Relaxed structures from a DFT study of interstitial H near the interface of nitrided SiO2 on 4H-SiC(11-20)

They can include metastable forms and reference structures, such as a clean host or a free molecule. Learned potentials proposed many of the starting structures, and made any amorphous part.

A periodic cell (C68H5N12O60Si107, charge +1), relaxed in r2SCAN:
252
Lattice="10.6618 0 0 0 10.0772 0 0.2082 1.0451 27.3764" pbc="T T T"
C 2.729 2.123 0.548
Si 2.652 0.174 0.587
Si 0.946 2.852 0.608
Si 8.027 0.405 0.71
Si 9.948 5.377 0.67
Si 6.24 7.816 0.686
C 6.316 9.689 0.691
Si 6.276 2.849 0.768
N 0.873 4.619 0.818
Si 4.608 5.275 0.751
Si 0.924 7.864 0.793
N 7.862 2.152 0.902
N 6.225 4.602 0.887
N 4.663 7.033 0.869
N 10.037 7.13 0.93
N 1.021 9.596 0.879
C 0.043 2.129 2.124
C 8.94 4.67 2.12
C 7.21 7.171 2.15
C 3.63 9.662 2.118
Si 0.064 0.252 2.171
Si 5.395 0.267 2.192
C 5.357 2.144 2.236
Si 3.593 2.731 2.188
Si 8.911 2.778 2.172
C 3.598 4.63 2.199
Si 1.826 5.187 2.157
Si 7.169 5.282 2.192
C 1.944 7.098 2.229
Si 3.739 7.777 2.151
Si 8.97 7.808 2.181
C 8.963 9.703 2.154
H 2.226 6.971 3.292
Si 2.733 0.222 3.713
Si 8.069 0.255 3.737
C 2.697 2.118 3.716
C 8.066 2.156 3.747
Si 0.92 2.749 3.718
C 0.939 4.65 3.73
Si 9.819 5.275 3.725
C 4.515 7.181 3.748
Si 6.305 7.804 3.734
C 0.931 9.714 3.745
C 6.288 9.694 3.726
Si 6.273 2.768 3.76
C 6.287 4.664 3.752
Si 4.499 5.269 3.754
C 9.798 7.186 3.758
Si 0.827 7.883 3.875
Si 5.397 0.247 5.276
Si 0.048 0.263 5.309
C 0.049 2.147 5.274
C 5.381 2.141 5.284
Si 3.6 2.754 5.276
Si 8.934 2.768 5.293
C 3.601 4.65 5.281
C 8.939 4.658 5.271
Si 1.82 5.267 5.289
Si 7.16 5.285 5.293
C 1.827 7.184 5.286
C 7.163 7.18 5.279
Si 3.627 7.813 5.294
Si 8.924 7.81 5.313
C 3.614 9.693 5.263
C 8.941 9.697 5.282
C 2.715 2.141 6.818
C 8.046 2.145 6.828
Si 0.94 2.764 6.826
Si 6.267 2.767 6.83
C 0.938 4.653 6.822
C 6.271 4.655 6.825
Si 4.493 5.28 6.83
Si 9.824 5.284 6.826
C 4.495 7.178 6.824
C 9.83 7.18 6.826
Si 6.272 7.806 6.824
C 0.944 9.694 6.831
C 6.273 9.693 6.813
Si 2.722 10.325 6.824
Si 8.049 10.329 6.831
Si 0.941 7.807 6.85
C 7.165 7.18 8.349
C 5.379 2.143 8.356
C 10.712 2.14 8.36
Si 3.603 2.764 8.372
Si 8.934 2.764 8.377
C 3.604 4.653 8.36
C 8.935 4.652 8.359
Si 1.828 5.282 8.368
Si 7.16 5.286 8.368
C 1.837 7.177 8.359
Si 3.612 7.805 8.373
Si 8.94 7.804 8.37
C 3.607 9.694 8.36
C 8.941 9.693 8.362
Si 5.385 10.326 8.359
Si 10.717 10.324 8.386
C 2.711 2.14 9.914
C 8.042 2.14 9.912
Si 0.931 2.758 9.912
Si 6.264 2.767 9.899
C 0.936 4.647 9.898
C 6.271 4.656 9.899
Si 4.496 5.285 9.904
Si 9.821 5.279 9.908
C 4.507 7.182 9.903
C 9.836 7.175 9.893
Si 0.952 7.799 9.904
Si 6.283 7.806 9.894
C 0.945 9.689 9.926
C 6.276 9.693 9.883
Si 2.722 10.321 9.918
Si 8.054 10.324 9.91
C 10.703 2.132 11.444
C 5.381 2.151 11.426
C 8.922 4.644 11.448
C 3.617 4.66 11.436
Si 1.831 5.27 11.437
Si 7.149 5.289 11.445
C 1.848 7.177 11.418
C 7.176 7.186 11.418
Si 8.963 7.803 11.436
C 8.939 9.695 11.446
Si 5.397 10.327 11.422
Si 8.919 2.75 11.471
Si 3.592 2.768 11.465
Si 3.628 7.803 11.456
C 3.61 9.699 11.458
Si 10.716 10.312 11.486
C 2.666 2.147 13.043
C 8.019 2.128 13.045
Si 0.89 2.724 13.019
Si 6.25 2.774 12.988
C 0.93 4.628 12.98
C 6.264 4.663 13.019
Si 4.48 5.292 13.004
Si 9.842 5.285 12.966
C 4.551 7.175 13.015
C 9.886 7.173 12.962
Si 0.994 7.791 12.981
Si 6.317 7.8 12.983
C 6.292 9.695 12.956
Si 2.705 10.34 13.014
Si 8.069 10.301 13.02
C 0.95 9.679 13.08
N 2.013 7.107 14.241
N 10.574 2.005 14.328
N 5.223 2.143 14.261
N 3.49 4.627 14.315
N 7.321 7.139 14.278
Si 1.881 5.372 14.419
Si 8.934 7.819 14.447
N 9.01 9.581 14.352
Si 5.348 10.457 14.381
Si 8.991 2.767 14.546
Si 3.643 2.875 14.48
C 8.996 4.669 14.549
Si 7.239 5.379 14.474
Si 3.589 7.822 14.486
C 3.65 9.688 14.487
Si 10.6 10.329 14.572
H 3.139 10.043 15.394
O 6.353 10.111 15.585
O 0.916 5.153 15.733
H 8.408 2.268 15.81
O 6.456 4.92 15.81
O 9.643 7.109 15.753
Si 9.977 5.498 15.925
O 4.189 7.31 15.903
O 3.141 2.518 16.003
O 0.452 9.883 16.078
O 4.153 4.67 17.135
Si 5.737 5.036 17.237
Si 6.398 10.003 17.169
Si 3.334 3.309 17.427
O 9.531 5.045 17.412
Si 4.64 7.583 17.43
O 5.137 9.108 17.623
O 7.778 9.32 17.59
Si 0.538 9.957 17.715
O 6.416 1.399 17.781
O 5.842 6.553 17.77
O 0.383 1.431 18.111
O 1.899 3.561 18.098
O 6.408 3.985 18.256
O 1.963 9.43 18.272
O 4.221 2.488 18.517
O 3.42 7.318 18.454
O 10.088 9.125 18.567
Si 5.831 2.55 18.722
Si 0.933 2.639 19.013
Si 9.866 5.002 18.993
Si 8.535 9.266 19.009
O 0.43 6.02 19.319
Si 2.746 8.488 19.34
O 10.31 3.515 19.446
O 7.899 8.009 19.798
O 8.611 5.471 19.915
O 8.279 10.575 19.944
O 3.953 9.279 20.066
O 6.309 2.309 20.231
O 1.786 2.11 20.279
O 1.787 7.888 20.501
Si 0.665 6.763 20.742
Si 8.436 6.848 20.771
Si 7.215 1.183 20.962
O 9.905 7.371 21.245
Si 4.575 9.762 21.468
O 6.162 10.116 21.456
Si 2.36 1.793 21.737
O 3.774 1.036 21.817
O 1.052 5.685 21.899
O 7.462 6.622 22.035
O 8.055 1.94 22.131
O 1.227 0.894 22.486
O 2.636 3.134 22.611
O 9.682 4.098 22.633
O 4.295 8.591 22.555
O 7.001 4.209 22.939
Si 8.324 3.266 23.028
Si 0.19 5.123 23.152
Si 6.84 5.786 23.285
O 5.306 6.3 23.563
Si 4.943 7.876 23.841
O 10.201 6.334 23.978
O 6.391 8.533 24.066
Si 1.037 10.802 24.078
Si 2.321 3.355 24.177
O 1.195 4.492 24.247
O 10.141 10.729 24.425
O 8.585 2.795 24.571
O 1.854 9.522 24.606
O 7.692 5.981 24.665
O 1.692 2.009 24.823
O 8.912 8.256 25.007
O 7.573 10.524 25.022
O 3.609 3.73 25.07
Si 9.104 6.653 25.09
Si 8.905 1.341 25.181
O 4.017 8.204 25.152
Si 7.459 8.932 25.174
Si 2.867 9.144 25.798
Si 4.054 3.983 26.592
O 9.529 6.145 26.577
O 6.976 8.389 26.619
O 3.406 10.482 26.619
O 9.192 1.318 26.775
O 5.604 3.467 26.822
H 0.405 3.576 26.758
O 4.121 5.612 26.828
O 1.969 8.343 26.905
H 5.986 11.078 27.175

A periodic cell (C68H5N12O60Si107, charge -1), relaxed in r2SCAN:
252
Lattice="10.6618 0 0 0 10.0772 0 0.2082 1.0451 27.3764" pbc="T T T"
Si 2.645 0.132 0.598
C 2.74 2.093 0.553
Si 0.954 2.828 0.626
Si 8.039 0.371 0.739
Si 9.969 5.355 0.689
Si 0.935 7.819 0.683
Si 6.26 7.787 0.708
C 6.331 9.66 0.699
Si 6.294 2.819 0.788
N 0.887 4.585 0.814
Si 4.633 5.249 0.767
N 1.01 9.573 0.837
N 7.878 2.12 0.905
N 6.251 4.57 0.891
N 4.702 7 0.861
N 10.031 7.107 0.912
C 2.022 7.045 1.95
C 0.052 2.105 2.127
C 8.952 4.64 2.121
Si 1.86 5.208 2.145
Si 3.721 7.722 2.143
C 3.639 9.628 2.112
Si 0.092 0.218 2.171
Si 5.394 0.233 2.199
C 5.37 2.114 2.244
Si 3.608 2.709 2.202
Si 8.929 2.755 2.179
C 3.622 4.593 2.202
Si 7.188 5.262 2.203
C 7.229 7.149 2.159
Si 9 7.776 2.197
C 8.977 9.679 2.169
H 1.577 7.433 2.87
Si 2.729 0.203 3.704
C 2.712 2.105 3.724
Si 0.926 2.733 3.731
C 0.957 4.648 3.721
Si 9.835 5.271 3.729
C 4.519 7.158 3.744
Si 6.31 7.781 3.744
C 6.287 9.672 3.729
C 0.955 9.759 3.725
Si 8.065 0.243 3.751
C 8.074 2.144 3.751
Si 6.285 2.753 3.768
C 6.296 4.648 3.76
Si 4.504 5.256 3.757
C 9.759 7.141 3.76
Si 0.588 8.056 4.37
Si 5.396 0.225 5.278
C 0.049 2.128 5.29
C 5.391 2.123 5.293
Si 3.609 2.742 5.276
Si 8.948 2.754 5.3
C 3.613 4.627 5.288
C 8.943 4.642 5.279
Si 1.834 5.269 5.276
Si 7.17 5.288 5.297
C 1.88 7.136 5.328
C 7.162 7.177 5.3
Si 3.618 7.786 5.279
Si 8.972 7.83 5.329
C 3.611 9.677 5.268
C 8.892 9.719 5.302
Si 0.045 10.257 5.319
C 2.72 2.137 6.823
C 8.043 2.143 6.847
Si 0.934 2.755 6.819
Si 6.27 2.76 6.831
C 0.941 4.644 6.824
C 6.272 4.647 6.834
Si 4.493 5.277 6.825
Si 9.823 5.274 6.831
C 4.491 7.171 6.834
Si 0.896 7.838 6.8
Si 6.266 7.795 6.824
C 6.262 9.684 6.832
Si 2.718 10.322 6.831
Si 8.032 10.33 6.833
C 9.801 7.148 6.878
C 0.96 9.725 6.89
C 5.375 2.136 8.367
C 10.705 2.143 8.377
Si 3.599 2.763 8.366
Si 8.929 2.76 8.382
C 8.93 4.64 8.376
C 3.599 4.651 8.367
Si 1.82 5.295 8.357
Si 7.159 5.282 8.366
C 1.817 7.183 8.37
C 7.154 7.175 8.367
Si 3.59 7.798 8.364
Si 8.931 7.794 8.379
C 3.606 9.688 8.375
C 8.936 9.689 8.376
Si 5.378 10.316 8.36
Si 10.719 10.33 8.396
C 2.705 2.137 9.92
C 8.034 2.134 9.928
Si 0.925 2.76 9.909
Si 6.259 2.763 9.897
C 0.932 4.648 9.905
C 6.265 4.652 9.908
Si 4.489 5.284 9.898
Si 9.817 5.278 9.906
C 4.497 7.18 9.913
C 9.829 7.173 9.914
Si 0.947 7.796 9.9
Si 6.272 7.802 9.893
C 0.937 9.687 9.95
C 6.271 9.689 9.897
Si 2.712 10.316 9.913
Si 8.049 10.317 9.91
C 5.374 2.149 11.435
C 3.612 4.658 11.443
Si 1.826 5.272 11.431
Si 7.144 5.288 11.441
C 1.84 7.178 11.434
C 7.169 7.184 11.43
Si 8.958 7.801 11.438
Si 5.391 10.323 11.42
C 10.698 2.131 11.455
Si 8.913 2.747 11.47
Si 3.585 2.766 11.458
C 8.917 4.642 11.458
Si 3.62 7.801 11.452
C 3.604 9.698 11.468
C 8.933 9.693 11.461
Si 10.711 10.309 11.489
C 2.659 2.145 13.048
Si 0.883 2.724 13.017
Si 6.244 2.772 12.985
C 0.925 4.628 12.986
C 6.259 4.662 13.025
Si 4.474 5.291 12.999
Si 9.838 5.285 12.963
C 4.546 7.173 13.024
C 9.882 7.172 12.976
Si 0.99 7.79 12.984
Si 6.312 7.798 12.982
C 6.286 9.693 12.966
Si 2.7 10.337 13.013
Si 8.064 10.299 13.02
C 8.012 2.127 13.055
C 0.945 9.679 13.096
N 10.569 2.008 14.34
N 5.219 2.145 14.268
N 3.486 4.627 14.323
N 2.008 7.109 14.258
N 7.315 7.141 14.29
Si 1.876 5.372 14.415
Si 8.93 7.818 14.449
N 9.003 9.581 14.367
Si 5.341 10.459 14.377
Si 8.984 2.766 14.545
Si 3.637 2.875 14.469
Si 7.237 5.381 14.466
Si 3.585 7.822 14.484
C 3.646 9.688 14.495
C 8.992 4.669 14.553
Si 10.593 10.331 14.571
H 3.134 10.042 15.399
O 6.344 10.127 15.594
O 0.912 5.155 15.738
H 8.409 2.277 15.819
O 6.466 4.926 15.818
O 9.632 7.11 15.767
Si 9.972 5.499 15.918
O 4.186 7.319 15.913
O 3.145 2.52 16.004
O 0.439 9.901 16.094
O 4.16 4.685 17.138
Si 5.744 5.049 17.235
Si 6.399 10.014 17.171
Si 3.34 3.323 17.412
O 9.536 5.046 17.416
Si 4.643 7.593 17.432
O 5.143 9.115 17.637
O 7.779 9.33 17.593
Si 0.535 9.977 17.721
O 6.42 1.404 17.8
O 5.844 6.563 17.778
O 0.394 1.448 18.139
O 1.904 3.588 18.076
O 6.41 3.998 18.262
O 1.961 9.442 18.271
O 4.223 2.504 18.511
O 3.429 7.336 18.47
O 10.087 9.148 18.583
Si 5.831 2.564 18.726
Si 0.958 2.669 19.014
Si 9.882 5.024 18.99
Si 8.53 9.278 19.015
O 0.438 6.057 19.305
Si 2.753 8.514 19.342
O 10.34 3.545 19.459
O 7.896 8.019 19.804
O 8.63 5.489 19.918
O 8.264 10.587 19.944
O 3.952 9.321 20.061
O 6.305 2.332 20.238
O 1.856 2.17 20.257
O 1.794 7.916 20.504
Si 0.67 6.79 20.736
Si 8.445 6.863 20.778
Si 7.212 1.204 20.97
O 9.913 7.407 21.233
Si 4.567 9.766 21.483
O 6.149 10.149 21.465
Si 2.365 1.845 21.741
O 3.736 1.013 21.864
O 1.052 5.703 21.878
O 7.481 6.621 22.041
O 8.077 1.951 22.12
O 1.146 1.027 22.438
O 4.333 8.548 22.517
O 2.688 3.174 22.613
O 9.731 4.082 22.639
O 7.047 4.207 22.937
Si 8.367 3.26 23.041
Si 0.216 5.141 23.154
Si 6.866 5.78 23.299
O 5.326 6.28 23.55
Si 4.957 7.856 23.837
O 10.191 6.34 23.956
Si 1.045 10.86 24.035
O 6.402 8.516 24.064
Si 2.358 3.395 24.186
O 1.264 4.565 24.231
O 2.003 9.629 24.402
O 10.173 10.694 24.445
O 8.631 2.77 24.568
O 7.711 5.971 24.673
O 1.656 2.074 24.796
O 8.92 8.247 24.992
O 7.594 10.51 24.976
O 3.648 3.716 25.08
Si 9.124 6.648 25.112
O 4.004 8.188 25.111
Si 8.929 1.311 25.197
Si 7.469 8.923 25.181
Si 2.844 9.166 25.706
Si 4.071 3.958 26.625
O 9.559 6.119 26.571
O 1.772 8.385 26.626
O 6.998 8.386 26.618
O 3.39 10.446 26.599
O 9.188 1.278 26.78
O 5.623 3.439 26.83
H 0.427 3.537 26.767
O 4.148 5.588 26.832
H 6 11.05 27.184

A periodic cell (C68H5N12O60Si107, charge -1), relaxed in r2SCAN:
252
Lattice="10.6618 0 0 0 10.0772 0 0.2082 1.0451 27.3764" pbc="T T T"
C 2.723 2.132 0.548
Si 2.635 0.173 0.596
Si 0.942 2.883 0.635
Si 8.012 0.405 0.728
Si 9.954 5.387 0.684
Si 6.194 7.817 0.711
C 6.301 9.69 0.695
Si 6.268 2.854 0.78
N 0.88 4.651 0.828
Si 4.584 5.284 0.779
Si 0.933 7.845 0.771
N 1.004 9.607 0.836
N 7.853 2.153 0.896
N 6.209 4.608 0.888
N 4.622 7.036 0.895
N 10.006 7.141 0.891
C 0.036 2.126 2.112
C 8.929 4.672 2.113
C 7.202 7.172 2.146
C 3.623 9.648 2.112
Si 0.068 0.26 2.152
Si 5.374 0.265 2.197
C 5.348 2.148 2.236
Si 3.582 2.74 2.195
Si 8.919 2.779 2.171
C 3.578 4.645 2.218
Si 1.81 5.277 2.199
Si 7.164 5.282 2.193
C 1.872 7.16 2.216
Si 3.645 7.753 2.201
Si 8.975 7.803 2.178
C 8.958 9.702 2.15
Si 2.724 0.218 3.694
Si 8.067 0.254 3.731
C 2.709 2.082 3.684
C 8.057 2.157 3.74
C 0.893 4.637 3.682
C 6.286 4.667 3.75
Si 9.82 5.29 3.718
C 9.826 7.193 3.747
Si 0.94 7.846 3.728
Si 6.296 7.803 3.73
C 0.926 9.718 3.717
C 6.286 9.693 3.723
Si 0.943 2.74 3.764
Si 6.262 2.771 3.765
Si 4.496 5.282 3.765
C 4.514 7.186 3.761
Si 0.043 0.24 5.278
Si 5.404 0.265 5.269
C 5.38 2.138 5.286
C 10.666 2.098 5.272
Si 3.534 2.744 5.274
Si 8.931 2.759 5.284
Si 1.823 4.503 5.278
C 3.676 4.639 5.289
C 8.94 4.656 5.271
Si 7.161 5.283 5.287
H 1.848 6.341 5.289
C 7.169 7.177 5.274
C 1.843 7.422 5.287
Si 8.941 7.802 5.282
Si 3.649 7.853 5.288
C 3.633 9.72 5.261
C 8.933 9.68 5.275
C 8.043 2.143 6.83
Si 0.97 2.745 6.764
Si 6.262 2.765 6.815
C 6.276 4.656 6.83
Si 4.499 5.286 6.817
Si 9.833 5.288 6.818
C 4.502 7.184 6.829
C 9.834 7.185 6.819
Si 6.279 7.804 6.812
Si 0.934 7.851 6.845
C 0.936 9.718 6.842
C 6.278 9.691 6.814
Si 2.729 10.317 6.826
Si 8.053 10.326 6.816
C 2.739 2.097 6.863
C 0.904 4.638 6.884
C 7.17 7.177 8.349
Si 5.388 10.323 8.346
C 5.384 2.141 8.36
C 10.713 2.134 8.363
Si 3.607 2.756 8.366
Si 8.946 2.762 8.36
C 3.605 4.653 8.36
C 8.935 4.653 8.361
Si 1.823 5.285 8.354
Si 7.165 5.281 8.357
C 1.84 7.182 8.355
Si 3.617 7.799 8.366
Si 8.945 7.802 8.351
C 3.615 9.678 8.369
C 8.942 9.69 8.361
Si 10.714 10.34 8.378
C 2.713 2.138 9.921
C 8.045 2.139 9.912
Si 0.931 2.757 9.891
Si 6.27 2.766 9.886
C 0.942 4.648 9.904
C 6.272 4.654 9.9
Si 4.497 5.281 9.892
Si 9.828 5.276 9.891
C 4.513 7.176 9.909
C 9.841 7.174 9.889
Si 0.958 7.798 9.889
Si 6.287 7.803 9.881
C 0.949 9.686 9.927
C 6.28 9.691 9.883
Si 2.724 10.319 9.905
Si 8.057 10.323 9.895
C 10.707 2.133 11.445
C 5.383 2.151 11.426
C 8.926 4.644 11.447
C 3.62 4.659 11.438
Si 1.834 5.267 11.426
Si 7.153 5.288 11.431
C 1.852 7.176 11.418
C 7.181 7.185 11.417
Si 3.632 7.801 11.445
Si 8.968 7.802 11.42
C 8.943 9.694 11.443
Si 5.4 10.326 11.409
Si 8.923 2.749 11.456
Si 3.592 2.767 11.453
C 3.613 9.698 11.459
Si 10.721 10.313 11.471
C 2.668 2.146 13.044
C 8.021 2.128 13.042
Si 0.892 2.724 13.008
Si 6.252 2.773 12.976
C 0.933 4.628 12.981
C 6.268 4.663 13.017
Si 4.483 5.291 12.993
Si 9.846 5.285 12.952
C 4.556 7.174 13.018
C 9.891 7.173 12.958
Si 0.999 7.791 12.97
Si 6.322 7.8 12.97
C 6.296 9.695 12.953
Si 2.708 10.339 13.003
Si 8.073 10.301 13.005
C 0.954 9.679 13.081
N 2.015 7.109 14.244
N 10.577 2.007 14.331
N 5.227 2.145 14.262
N 3.495 4.629 14.317
N 7.325 7.141 14.277
Si 1.883 5.372 14.408
Si 8.939 7.819 14.432
N 9.011 9.581 14.351
Si 5.349 10.459 14.367
Si 8.992 2.766 14.534
Si 3.644 2.875 14.465
C 8.999 4.67 14.545
Si 7.243 5.382 14.459
Si 3.592 7.823 14.475
C 3.653 9.688 14.484
Si 10.6 10.332 14.559
H 3.143 10.044 15.389
O 6.348 10.118 15.584
O 0.921 5.158 15.733
O 9.644 7.113 15.75
H 8.414 2.277 15.806
O 6.464 4.935 15.809
Si 9.98 5.502 15.909
O 4.183 7.323 15.91
O 3.147 2.523 16
O 0.442 9.9 16.084
O 4.155 4.686 17.134
Si 5.74 5.052 17.226
Si 6.397 10.017 17.162
Si 3.336 3.323 17.411
O 9.539 5.056 17.407
Si 4.639 7.597 17.43
O 5.142 9.119 17.633
O 7.778 9.338 17.589
Si 0.532 9.976 17.712
O 6.415 1.411 17.782
O 5.84 6.566 17.773
O 0.389 1.447 18.128
O 1.903 3.581 18.085
O 6.407 4.001 18.251
O 1.957 9.441 18.266
O 4.221 2.505 18.509
O 3.427 7.339 18.468
O 10.083 9.148 18.575
Si 5.829 2.567 18.715
Si 0.946 2.663 19.015
Si 9.875 5.026 18.984
Si 8.528 9.283 19.01
O 0.434 6.051 19.311
Si 2.745 8.515 19.34
O 10.325 3.543 19.448
O 7.887 8.024 19.794
O 8.62 5.494 19.906
O 8.266 10.59 19.944
O 3.941 9.325 20.062
O 6.305 2.333 20.225
O 1.816 2.154 20.274
O 1.785 7.915 20.5
Si 0.659 6.792 20.738
Si 8.431 6.866 20.769
Si 7.207 1.208 20.964
O 9.899 7.41 21.226
Si 4.56 9.782 21.478
O 6.146 10.15 21.455
O 3.748 1.045 21.845
Si 2.35 1.835 21.752
O 1.034 5.713 21.892
O 7.462 6.629 22.028
O 8.059 1.966 22.116
O 1.177 0.969 22.467
O 4.304 8.582 22.528
O 2.643 3.172 22.62
O 9.688 4.114 22.637
O 7.007 4.223 22.93
Si 8.331 3.28 23.037
Si 0.182 5.158 23.162
Si 6.84 5.799 23.292
O 5.302 6.307 23.545
Si 4.938 7.883 23.84
O 10.172 6.369 23.961
O 6.391 8.534 24.048
Si 1.023 10.844 24.068
Si 2.321 3.398 24.195
O 1.21 4.553 24.239
O 10.133 10.727 24.424
O 1.911 9.588 24.515
O 8.587 2.793 24.565
O 7.691 5.987 24.663
O 1.648 2.064 24.809
O 8.883 8.266 25.029
O 7.559 10.529 24.989
O 3.612 3.749 25.077
Si 9.098 6.667 25.116
O 4.002 8.222 25.124
Si 8.893 1.335 25.192
Si 7.429 8.942 25.193
Si 2.848 9.175 25.771
Si 4.044 3.994 26.619
O 9.538 6.133 26.572
O 6.905 8.406 26.613
O 3.394 10.496 26.599
O 9.165 1.308 26.773
O 5.599 3.478 26.82
H 0.423 3.625 26.762
O 4.113 5.623 26.836
O 1.882 8.369 26.785
H 5.966 11.084 27.184
